Relaxed crystal structures

YZr2Ru3 (P-3m1), relaxed in r2SCAN:
{"group": "P-3m1", "cell": {"a": 4.657, "c": 5.748}, "sites": [["Y", "1a", 0, 0, 0], ["Zr", "2d", "1/3", "2/3", 0.3364], ["Ru", "1b", 0, 0, 0.5], ["Ru", "2d", "1/3", "2/3", 0.8198]]}

YSc4Zr (Amm2), relaxed in PBEsol:
{"group": "Amm2", "cell": {"a": 5.164, "b": 3.287, "c": 17.294}, "sites": [["Y", "2a", 0, 0, 0], ["Sc", "2a", 0, 0, 0.3289], ["Sc", "2a", 0, 0, 0.6714], ["Sc", "2b", 0.5, 0, 0.1171], ["Sc", "2b", 0.5, 0, 0.436], ["Zr", "2b", 0.5, 0, 0.778]]}

YZrNi2P2 (P63/mmc), relaxed in r2SCAN:
{"group": "P6_3/mmc", "cell": {"a": 3.832, "c": 14.857}, "sites": [["Y", "2a", 0, 0, 0], ["Zr", "2b", 0, 0, 0.25], ["Ni", "4f", "1/3", "2/3", 0.1451], ["P", "4f", "1/3", "2/3", 0.6265]]}

YZrNi2P2 (P-3m1), relaxed in r2SCAN:
{"group": "P-3m1", "cell": {"a": 3.789, "c": 7.607}, "sites": [["Y", "1a", 0, 0, 0], ["Zr", "1b", 0, 0, 0.5], ["Ni", "2d", "1/3", "2/3", 0.2691], ["P", "2d", "1/3", "2/3", 0.7387]]}
